Relaxed point defects in Ba3SbN (P63/mmc)

Each is one defect in a periodic cell, named by the atoms that it adds and removes. Nearby atoms may have rearranged, and its site needn't be the most stable one. Unless it was free, the lattice is the bulk crystal's, which may come from another functional.

One N vacancy (Ba30N9Sb10, charge +3), relaxed in r2SCAN:
49
Lattice="3.7976 -6.5776 6.6747 11.3927 6.5776 0 0 13.1552 6.6747" pbc="T T T"
Sb 7.669 4.436 1.635
Ba 3.81 4.47 1.589
Ba 1.997 1.164 1.948
Ba 9.376 7.743 1.945
Ba 11.376 4.274 1.963
N 11.381 6.593 3.093
N 7.596 0.003 3.338
N 3.795 6.579 3.321
Ba 1.954 5.52 4.897
Ba 5.628 5.491 4.894
Ba 3.826 8.677 4.94
Ba 9.418 -1.059 5.006
Ba 5.764 -1.041 4.997
Ba 7.595 2.119 4.971
Sb 3.766 2.193 4.982
Sb 11.473 2.182 5.015
Sb 7.63 8.748 5.001
Ba 9.443 12.102 5.047
Sb 11.413 15.413 5.035
Ba 9.521 5.525 5.131
Ba 11.385 8.727 5.124
Ba 5.789 12.073 5.07
Ba 13.242 5.517 5.156
N 11.381 6.592 6.644
N 7.594 0.018 6.658
N 3.815 6.567 6.701
N 7.599 13.141 6.688
Ba 3.807 4.436 8.227
Ba 1.953 7.635 8.192
Ba 5.672 7.63 8.219
Sb 3.783 -2.255 8.312
Ba 5.756 1.056 8.304
Ba 9.4 1.085 8.278
Sb 7.566 4.409 8.346
Sb 3.722 10.974 8.333
Ba 5.777 14.216 8.34
Ba 11.366 4.484 8.407
Ba 7.602 11.044 8.379
Sb 11.427 10.966 8.367
Ba 9.429 14.195 8.35
Ba 13.235 7.64 8.453
Ba 9.571 7.665 8.455
N 11.4 6.577 10.03
N 3.814 6.567 10.258
Ba 5.821 5.415 11.402
Ba 3.82 8.886 11.386
Ba 13.198 11.993 11.398
Sb 7.526 8.724 11.715
Ba 11.385 8.689 11.758

One N vacancy (Ba30N9Sb10, charge +1), relaxed in r2SCAN:
49
Lattice="3.7976 -6.5776 6.6747 11.3927 6.5776 0 0 13.1552 6.6747" pbc="T T T"
Ba 3.797 4.467 1.635
Sb 7.604 4.402 1.662
Ba 1.908 1.114 1.811
Ba 11.367 4.385 1.793
Ba 9.472 7.687 1.794
N 11.379 6.593 3.236
N 7.597 0.001 3.336
N 3.796 6.581 3.332
Ba 9.425 -1.056 5.015
Ba 5.76 -1.05 4.985
Ba 7.59 2.114 4.99
Sb 3.785 2.184 4.996
Sb 11.427 2.196 4.997
Ba 1.96 5.519 4.959
Ba 5.626 5.503 4.952
Ba 3.807 8.689 4.978
Sb 7.607 8.755 5.01
Ba 5.781 12.088 5.02
Ba 9.437 12.099 5.03
Sb 11.405 15.365 5.011
Ba 9.548 5.522 5.073
Ba 13.225 5.512 5.064
Ba 11.384 8.695 5.057
N 7.59 0.007 6.668
N 3.803 6.576 6.688
N 11.388 6.583 6.66
N 7.602 13.15 6.679
Sb 3.79 -2.207 8.336
Ba 5.757 1.059 8.319
Ba 9.413 1.071 8.324
Sb 7.587 4.405 8.338
Ba 3.809 4.464 8.29
Ba 1.966 7.649 8.279
Ba 5.644 7.636 8.281
Ba 5.767 14.212 8.332
Ba 11.391 4.47 8.37
Ba 13.234 7.639 8.387
Ba 9.569 7.657 8.397
Sb 3.765 10.963 8.351
Ba 7.601 11.043 8.357
Sb 11.408 10.975 8.352
Ba 9.432 14.208 8.363
N 11.399 6.578 10.016
N 3.814 6.566 10.111
Ba 13.285 12.046 11.534
Ba 5.72 5.469 11.556
Ba 3.823 8.775 11.554
Ba 11.397 8.691 11.716
Sb 7.587 8.754 11.686

One N vacancy (Ba30N9Sb10, charge +2, atomic moments summing to 0.3 μB), relaxed in r2SCAN:
49
Lattice="3.7976 -6.5776 6.6747 11.3927 6.5776 0 0 13.1552 6.6747" pbc="T T T"
Ba 3.807 4.47 1.6
Sb 7.644 4.424 1.651
Ba 1.945 1.135 1.897
Ba 11.381 4.349 1.893
Ba 9.447 7.713 1.877
N 11.381 6.596 3.206
N 7.605 0.006 3.341
N 3.802 6.584 3.321
Ba 1.965 5.52 4.908
Ba 5.633 5.504 4.907
Ba 3.823 8.685 4.944
Ba 9.432 -1.051 5.006
Ba 5.769 -1.04 4.99
Ba 7.605 2.123 4.98
Sb 3.791 2.193 4.978
Sb 11.452 2.196 5
Sb 7.622 8.759 4.999
Ba 9.445 12.098 5.049
Sb 11.414 15.393 5.024
Ba 9.546 5.535 5.116
Ba 13.241 5.521 5.141
Ba 11.395 8.712 5.118
Ba 5.788 12.085 5.069
N 7.603 0.018 6.665
N 3.817 6.577 6.684
N 11.394 6.59 6.674
N 7.605 13.149 6.693
Ba 3.809 4.456 8.243
Ba 1.968 7.644 8.215
Ba 5.664 7.634 8.237
Sb 3.795 -2.223 8.334
Ba 5.761 1.066 8.305
Ba 9.42 1.079 8.293
Sb 7.583 4.407 8.354
Ba 11.382 4.478 8.41
Ba 9.572 7.663 8.449
Sb 3.758 10.969 8.358
Ba 7.608 11.044 8.376
Sb 11.42 10.976 8.377
Ba 5.777 14.221 8.351
Ba 9.44 14.207 8.364
Ba 13.242 7.646 8.45
N 11.404 6.581 10.036
N 3.823 6.569 10.15
Ba 5.759 5.456 11.477
Ba 3.826 8.816 11.462
Ba 13.267 12.036 11.467
Sb 7.567 8.747 11.706
Ba 11.399 8.696 11.754
